Relaxed structures from a DFT study of interstitial N at the coherent twin boundary on (111) in Ir (Fm-3m)

They can include metastable forms and reference structures, such as a clean host or a free molecule. Learned potentials proposed many of the starting structures, and made any amorphous part.

A guest at one site (Ir192N), relaxed in r2SCAN:
193
Lattice="8.1569 -4.7094 0 0 9.4187 0 0 0 35.5277" pbc="T T T"
Ir 4.078 -2.354 0
Ir 6.797 -2.354 0
Ir 0 0.001 0
Ir 2.719 0.001 0
Ir 5.438 0.001 0
Ir 1.359 2.355 0
Ir 4.078 2.355 0
Ir 6.797 2.355 0
Ir 0 4.71 0
Ir 2.719 4.71 0
Ir 5.438 4.71 0
Ir 1.36 7.065 0
Ir 5.438 -3.139 2.216
Ir 1.36 -0.784 2.216
Ir 4.078 -0.784 2.216
Ir 6.797 -0.784 2.216
Ir 0 1.571 2.216
Ir 2.719 1.57 2.216
Ir 5.438 1.571 2.216
Ir 1.359 3.925 2.216
Ir 4.079 3.925 2.216
Ir 6.797 3.925 2.216
Ir 0 6.28 2.216
Ir 2.719 6.28 2.216
Ir 6.797 -3.924 4.435
Ir 2.719 -1.57 4.435
Ir 5.438 -1.569 4.435
Ir 1.359 0.785 4.435
Ir 4.078 0.785 4.435
Ir 6.797 0.785 4.435
Ir -0.001 3.14 4.435
Ir 2.719 3.14 4.435
Ir 5.438 3.14 4.435
Ir 1.359 5.495 4.435
Ir 4.078 5.495 4.435
Ir 0 7.85 4.435
Ir 4.078 -2.354 6.64
Ir 6.797 -2.354 6.64
Ir 0 0.001 6.639
Ir 2.719 0.001 6.64
Ir 5.438 0.001 6.639
Ir 1.36 2.355 6.64
Ir 4.078 2.355 6.64
Ir 6.797 2.355 6.64
Ir 0 4.71 6.64
Ir 2.719 4.71 6.639
Ir 5.438 4.71 6.64
Ir 1.36 7.065 6.64
Ir 5.438 -3.139 8.864
Ir 1.36 -0.785 8.864
Ir 4.078 -0.785 8.864
Ir 6.797 -0.784 8.864
Ir 0 1.571 8.864
Ir 2.719 1.57 8.864
Ir 5.438 1.571 8.864
Ir 1.359 3.925 8.864
Ir 4.079 3.925 8.864
Ir 6.797 3.925 8.864
Ir 0 6.28 8.864
Ir 2.719 6.28 8.864
Ir 4.079 -2.354 11.09
Ir 6.797 -2.354 11.09
Ir -0.001 0 11.089
Ir 2.719 0.002 11.088
Ir 5.438 0 11.089
Ir 1.361 2.355 11.088
Ir 4.077 2.355 11.088
Ir 6.798 2.355 11.09
Ir 0 4.71 11.09
Ir 2.719 4.71 11.089
Ir 5.438 4.71 11.09
Ir 1.359 7.064 11.09
Ir 6.798 -3.924 13.296
Ir 2.719 -1.562 13.289
Ir 5.438 -1.569 13.296
Ir 1.36 0.786 13.294
Ir 4.077 0.786 13.294
Ir 6.797 0.786 13.296
Ir 0.006 3.137 13.289
Ir 2.719 3.139 13.294
Ir 5.432 3.137 13.289
Ir 1.36 5.494 13.296
Ir 4.078 5.494 13.296
Ir 0 7.85 13.296
Ir 5.438 -3.139 15.519
Ir 8.154 -3.142 15.513
Ir 4.082 -0.786 15.513
Ir 6.807 -0.79 15.504
Ir 2.719 1.57 15.522
Ir 5.441 1.568 15.513
Ir 1.36 3.929 15.513
Ir 4.078 3.929 15.513
Ir 6.788 3.92 15.504
Ir 0 6.28 15.519
Ir 2.719 6.29 15.504
Ir 1.356 8.633 15.513
Ir 4.078 -2.35 17.738
Ir 6.8 -2.356 17.738
Ir 2.719 -0.002 17.732
Ir 5.461 -0.013 17.702
Ir 1.357 2.357 17.732
Ir 4.081 2.357 17.732
Ir 6.794 2.353 17.738
Ir 0.003 4.708 17.738
Ir 2.719 4.736 17.702
Ir 5.435 4.708 17.738
Ir 8.134 4.697 17.702
Ir 1.359 7.068 17.738
Ir 1.171 0.677 19.891
Ir 4.267 0.677 19.891
Ir 2.719 3.358 19.891
Ir 5.459 -1.601 19.974
Ir 8.155 -1.568 19.972
Ir 6.835 0.783 19.974
Ir 5.44 3.141 19.972
Ir 8.136 3.108 19.974
Ir 1.342 5.529 19.974
Ir 4.095 5.529 19.974
Ir 6.759 5.493 19.974
Ir 2.719 7.847 19.972
N 2.719 1.57 20.554
Ir 5.438 -3.139 22.204
Ir 8.152 -3.141 22.216
Ir 4.082 -0.787 22.216
Ir 6.802 -0.787 22.209
Ir 5.442 1.569 22.216
Ir 1.359 3.929 22.216
Ir 4.079 3.929 22.216
Ir 6.792 3.922 22.209
Ir 0 6.28 22.204
Ir 2.719 6.286 22.209
Ir 1.356 8.631 22.216
Ir 2.719 1.57 22.457
Ir 4.082 -2.356 24.427
Ir 6.794 -2.356 24.427
Ir 5.44 -0.001 24.423
Ir 6.801 2.353 24.427
Ir 0 4.714 24.427
Ir 2.719 4.713 24.423
Ir 5.438 4.714 24.427
Ir 8.155 4.709 24.423
Ir 1.356 7.062 24.427
Ir 2.719 -0.034 24.474
Ir 1.329 2.373 24.474
Ir 4.108 2.373 24.474
Ir 6.796 -3.924 26.657
Ir 5.438 -1.571 26.657
Ir 8.144 -1.562 26.674
Ir 1.355 0.783 26.666
Ir 4.082 0.783 26.666
Ir 6.799 0.786 26.657
Ir 2.719 3.145 26.666
Ir 5.451 3.148 26.674
Ir 1.358 5.496 26.657
Ir 4.079 5.496 26.657
Ir -0.001 7.848 26.657
Ir 2.719 7.835 26.674
Ir 8.156 -4.709 28.886
Ir 4.081 -2.354 28.889
Ir 6.796 -2.356 28.889
Ir 2.719 0 28.888
Ir 5.439 0 28.886
Ir 1.359 2.355 28.888
Ir 4.078 2.355 28.888
Ir 6.798 2.353 28.889
Ir 0.001 4.712 28.889
Ir 2.719 4.711 28.886
Ir 5.437 4.712 28.889
Ir 1.357 7.065 28.889
Ir 5.438 -3.139 31.096
Ir 1.359 -0.785 31.092
Ir 4.079 -0.785 31.092
Ir 6.797 -0.784 31.094
Ir -0.001 1.57 31.092
Ir 2.719 1.57 31.091
Ir 5.438 1.57 31.092
Ir 1.359 3.926 31.092
Ir 4.078 3.926 31.092
Ir 6.797 3.925 31.094
Ir 0 6.28 31.096
Ir 2.719 6.28 31.094
Ir 6.797 -3.924 33.312
Ir 2.719 -1.569 33.312
Ir 5.438 -1.569 33.312
Ir 1.359 0.785 33.312
Ir 4.078 0.785 33.312
Ir 6.797 0.785 33.312
Ir 0 3.14 33.312
Ir 2.719 3.14 33.312
Ir 5.437 3.14 33.312
Ir 1.36 5.495 33.312
Ir 4.078 5.495 33.312
Ir 0 7.85 33.312
